Relaxed structures: F-43m YNiSb(110) on Fmmm Cs2P3(111)

4 cells of YNiSb(110) on 2 of Cs2P3(111), with [1-10] along [10-1]; the film is strained by +2.7% and −2.4% in the plane and +0.1% along its normal. The learned potential PET-MAD placed the film on the substrate, for up to three pairs of terminations. DFT then relaxed up to 6 Å on each side of the interface, with the rest of the substrate held and the rest of the film rigid, and the same atoms of each slab alone.

The interface (32 Cs, 40 Ni, 48 P, 40 Sb and 40 Y atoms), relaxed in r2SCAN+rVV10:
200
Lattice="3.2338 8.2317 0 -10.4867 8.2317 0 0 0 60.48" pbc="T T F"
Cs -7.005 10.684 7.78
Cs -0.145 10.684 7.78
P 0 1.278 7.928
P -3.626 9.509 7.928
Cs -8.24 6.579 8.172
Cs -1.38 6.579 8.172
P -0.023 3.247 8.758
P -4.857 7.982 8.77
P 2.003 7.982 8.77
P -3.65 11.478 8.758
P -6.158 8.443 10.415
P 0.702 8.443 10.415
P -1.261 3.701 10.46
P -4.888 11.933 10.46
Cs -4.688 5.139 11.184
Cs -8.315 13.371 11.184
P -2.537 2.178 11.282
P -6.163 10.41 11.282
Cs -9.648 9.187 11.434
Cs -2.788 9.187 11.434
Cs -6.5 7.944 14.041
Cs 0.36 7.944 14.041
P -3.141 6.709 14.164
P -6.767 14.94 14.164
Cs -0.982 3.72 14.277
Cs -4.608 11.951 14.277
P -4.412 5.161 14.937
P -8.038 13.393 14.937
P -10.001 8.658 15.056
P -3.141 8.658 15.056
P -5.683 5.589 16.612
P 1.177 5.589 16.612
P -0.785 0.853 16.732
P -4.412 9.085 16.732
Cs -7.842 10.527 17.391
Cs -0.982 10.527 17.391
P -5.683 7.538 17.504
P 1.177 7.538 17.504
Cs -2.323 6.303 17.627
Cs -5.95 14.534 17.627
Cs -6.108 5.094 20.269
Cs 0.753 5.094 20.269
P -2.748 3.859 20.392
P -6.374 12.091 20.392
Cs -0.589 0.87 20.505
Cs -4.215 9.102 20.505
P -7.646 10.544 21.165
P -0.785 10.544 21.165
P -2.748 5.809 21.284
P -6.374 14.04 21.284
P -8.917 10.971 22.84
P -2.057 10.971 22.84
P -4.019 6.236 22.96
P -7.646 14.467 22.96
Cs -7.449 7.677 23.619
Cs -0.589 7.677 23.619
P -5.29 4.688 23.732
P 1.57 4.688 23.732
Cs -1.931 3.454 23.856
Cs -5.557 11.685 23.856
Cs -2.435 10.302 26.469
Cs -7.07 14.764 26.5
P 0.574 8.774 26.62
P -6.076 9.736 26.559
Cs -3.887 6.218 26.711
Cs -9.23 10.872 26.688
P -0.404 7.01 27.427
P -5.68 11.686 27.45
P -6.964 8.198 27.769
P -2.395 2.271 27.862
P -1.583 7.224 29.276
P -6.753 12.289 29.268
P -8.106 8.868 29.515
P -0.537 10.724 29.548
Cs -6.25 5.369 29.616
Cs 2.096 7.701 29.727
Cs -4.359 9.575 29.688
Cs -0.169 3.934 29.789
P -7.571 10.729 30.517
P -1.168 8.884 30.575
Y -1.517 6.513 32.42
Y -7.606 8.493 32.436
Y -6.016 12.589 32.415
Sb -4.575 7.475 32.541
Ni -2.218 9.082 32.477
Y 0.101 10.607 32.468
Ni -8.333 11.114 32.497
Sb -0.133 1.368 32.608
Sb 1.493 5.49 32.608
Sb -2.975 11.643 32.597
Ni -3.933 4.973 32.764
Ni -6.768 15.247 32.786
Sb -2.353 4.452 34.726
Sb -0.783 8.574 34.734
Y -3.811 9.541 34.746
Sb -6.832 10.603 34.717
Ni -4.573 12.151 34.747
Sb -5.189 14.697 34.725
Ni -1.718 1.905 34.792
Y 0.637 3.404 34.782
Y -5.43 5.432 34.811
Ni -0.127 6.02 34.76
Y 2.232 7.523 34.825
Ni -6.177 8.047 34.758
Sb -0.194 1.368 37.017
Ni -3.893 4.98 37.021
Sb 1.415 5.473 37.016
Y -1.605 6.492 36.991
Sb -4.632 7.538 37.005
Y -7.656 8.539 36.981
Ni -2.291 9.088 36.992
Y 0.01 10.611 36.992
Ni -8.335 11.142 37.002
Sb -3.031 11.633 37.006
Y -6.044 12.654 36.987
Ni -6.714 15.259 37.023
Ni -1.693 1.877 39.232
Y 0.621 3.392 39.232
Sb -2.406 4.444 39.23
Y -5.431 5.45 39.232
Ni -0.076 5.993 39.232
Y 2.238 7.508 39.232
Ni -6.128 8.051 39.232
Sb -0.789 8.56 39.23
Y -3.814 9.566 39.232
Sb -6.841 10.618 39.23
Ni -4.511 12.167 39.232
Sb -5.224 14.734 39.23
Sb -0.189 1.357 41.465
Ni -3.91 4.964 41.467
Sb 1.428 5.473 41.465
Y -1.596 6.479 41.467
Sb -4.623 7.531 41.465
Y -7.648 8.537 41.467
Ni -2.293 9.08 41.467
Y 0.021 10.595 41.467
Ni -8.345 11.138 41.467
Sb -3.007 11.647 41.465
Y -6.031 12.653 41.467
Ni -6.728 15.254 41.467
Ni -1.693 1.877 43.702
Y 0.621 3.392 43.702
Sb -2.406 4.444 43.7
Y -5.431 5.45 43.702
Ni -0.076 5.993 43.702
Y 2.238 7.508 43.702
Ni -6.128 8.051 43.702
Sb -0.789 8.56 43.7
Y -3.814 9.566 43.702
Sb -6.841 10.618 43.7
Ni -4.511 12.167 43.702
Sb -5.224 14.734 43.7
Sb -0.189 1.357 45.935
Ni -3.91 4.964 45.937
Sb 1.428 5.473 45.935
Y -1.596 6.479 45.937
Sb -4.623 7.531 45.935
Y -7.648 8.537 45.937
Ni -2.293 9.08 45.937
Y 0.021 10.595 45.937
Ni -8.345 11.138 45.937
Sb -3.007 11.647 45.935
Y -6.031 12.653 45.937
Ni -6.728 15.254 45.937
Ni -1.693 1.877 48.171
Y 0.621 3.392 48.172
Sb -2.406 4.444 48.17
Y -5.431 5.45 48.172
Ni -0.076 5.993 48.171
Y 2.238 7.508 48.172
Ni -6.128 8.051 48.171
Sb -0.789 8.56 48.17
Y -3.814 9.566 48.172
Sb -6.841 10.618 48.17
Ni -4.511 12.167 48.171
Sb -5.224 14.734 48.17
Sb -0.177 1.352 50.419
Ni -3.933 4.972 50.407
Sb 1.44 5.468 50.419
Y -1.605 6.48 50.4
Sb -4.612 7.526 50.419
Y -7.657 8.538 50.4
Ni -2.316 9.088 50.407
Y 0.012 10.596 50.4
Ni -8.368 11.146 50.407
Sb -2.995 11.642 50.419
Y -6.04 12.654 50.4
Ni -6.751 15.261 50.407
Ni -1.745 1.879 52.448
Ni -0.128 5.995 52.448
Ni -6.179 8.053 52.448
Ni -4.563 12.169 52.448
Y 0.664 3.37 52.653
Sb -2.331 4.439 52.711
Y -5.388 5.428 52.653
Y 2.28 7.486 52.653
Sb -0.714 8.555 52.711
Y -3.771 9.544 52.653
Sb -6.766 10.613 52.711
Sb -5.149 14.729 52.711

The strained slab of F-43m YNiSb(110) alone (40 Ni, 40 Sb and 40 Y atoms), relaxed in r2SCAN+rVV10:
120
Lattice="3.2338 8.2317 0 -10.4867 8.2317 0 0 0 33.6" pbc="T T F"
Sb -0.121 1.375 6.666
Sb 1.495 5.49 6.666
Y -1.563 6.49 6.743
Sb -4.556 7.548 6.666
Y -7.615 8.548 6.743
Y 0.054 10.606 6.743
Sb -2.939 11.664 6.666
Y -5.998 12.664 6.743
Ni -3.919 4.989 6.965
Ni -2.302 9.105 6.965
Ni -8.354 11.163 6.965
Ni -6.737 15.279 6.965
Ni -1.756 1.903 8.973
Y 0.62 3.401 8.973
Sb -2.377 4.449 8.955
Y -5.432 5.459 8.973
Ni -0.139 6.018 8.973
Y 2.237 7.517 8.973
Ni -6.191 8.076 8.973
Sb -0.76 8.565 8.955
Y -3.815 9.575 8.973
Sb -6.812 10.623 8.955
Ni -4.574 12.192 8.973
Sb -5.195 14.739 8.955
Sb -0.19 1.367 11.211
Ni -3.896 4.981 11.222
Sb 1.427 5.483 11.211
Y -1.6 6.497 11.202
Sb -4.625 7.541 11.211
Y -7.652 8.555 11.202
Ni -2.279 9.097 11.222
Y 0.017 10.613 11.202
Ni -8.331 11.155 11.222
Sb -3.008 11.656 11.211
Y -6.035 12.671 11.202
Ni -6.714 15.271 11.222
Ni -1.688 1.887 13.44
Y 0.626 3.402 13.44
Sb -2.401 4.454 13.438
Y -5.425 5.46 13.44
Ni -0.071 6.003 13.44
Y 2.243 7.518 13.44
Ni -6.123 8.061 13.44
Sb -0.784 8.57 13.438
Y -3.809 9.576 13.44
Sb -6.836 10.628 13.438
Ni -4.506 12.177 13.44
Sb -5.219 14.744 13.438
Sb -0.183 1.367 15.673
Ni -3.905 4.974 15.675
Sb 1.433 5.483 15.673
Y -1.591 6.489 15.675
Sb -4.618 7.541 15.673
Y -7.643 8.547 15.675
Ni -2.288 9.09 15.675
Y 0.026 10.605 15.675
Ni -8.34 11.148 15.675
Sb -3.001 11.657 15.673
Y -6.026 12.663 15.675
Ni -6.723 15.264 15.675
Ni -1.688 1.887 17.91
Y 0.626 3.402 17.91
Sb -2.401 4.454 17.908
Y -5.425 5.46 17.91
Ni -0.071 6.003 17.91
Y 2.243 7.518 17.91
Ni -6.123 8.061 17.91
Sb -0.784 8.57 17.908
Y -3.809 9.576 17.91
Sb -6.836 10.628 17.908
Ni -4.506 12.177 17.91
Sb -5.219 14.744 17.908
Sb -0.183 1.367 20.143
Ni -3.905 4.974 20.145
Sb 1.433 5.483 20.143
Y -1.591 6.489 20.145
Sb -4.618 7.541 20.143
Y -7.643 8.547 20.145
Ni -2.288 9.09 20.145
Y 0.026 10.605 20.145
Ni -8.34 11.148 20.145
Sb -3.001 11.657 20.143
Y -6.026 12.663 20.145
Ni -6.723 15.264 20.145
Ni -1.688 1.887 22.379
Y 0.626 3.402 22.38
Sb -2.401 4.454 22.378
Y -5.425 5.46 22.38
Ni -0.071 6.003 22.379
Y 2.243 7.518 22.38
Ni -6.123 8.061 22.379
Sb -0.784 8.57 22.378
Y -3.809 9.576 22.38
Sb -6.836 10.628 22.378
Ni -4.506 12.177 22.379
Sb -5.219 14.744 22.378
Sb -0.172 1.362 24.627
Ni -3.928 4.981 24.616
Sb 1.445 5.478 24.627
Y -1.6 6.49 24.608
Sb -4.607 7.536 24.627
Y -7.652 8.548 24.608
Ni -2.311 9.097 24.616
Y 0.017 10.605 24.608
Ni -8.363 11.155 24.616
Sb -2.99 11.652 24.627
Y -6.035 12.663 24.608
Ni -6.746 15.271 24.616
Ni -1.74 1.889 26.656
Ni -0.123 6.005 26.656
Ni -6.174 8.063 26.656
Ni -4.557 12.179 26.656
Y 0.669 3.38 26.861
Sb -2.326 4.449 26.919
Y -5.383 5.438 26.861
Y 2.285 7.496 26.861
Sb -0.709 8.565 26.919
Y -3.766 9.554 26.861
Sb -6.76 10.623 26.919
Sb -5.144 14.739 26.919
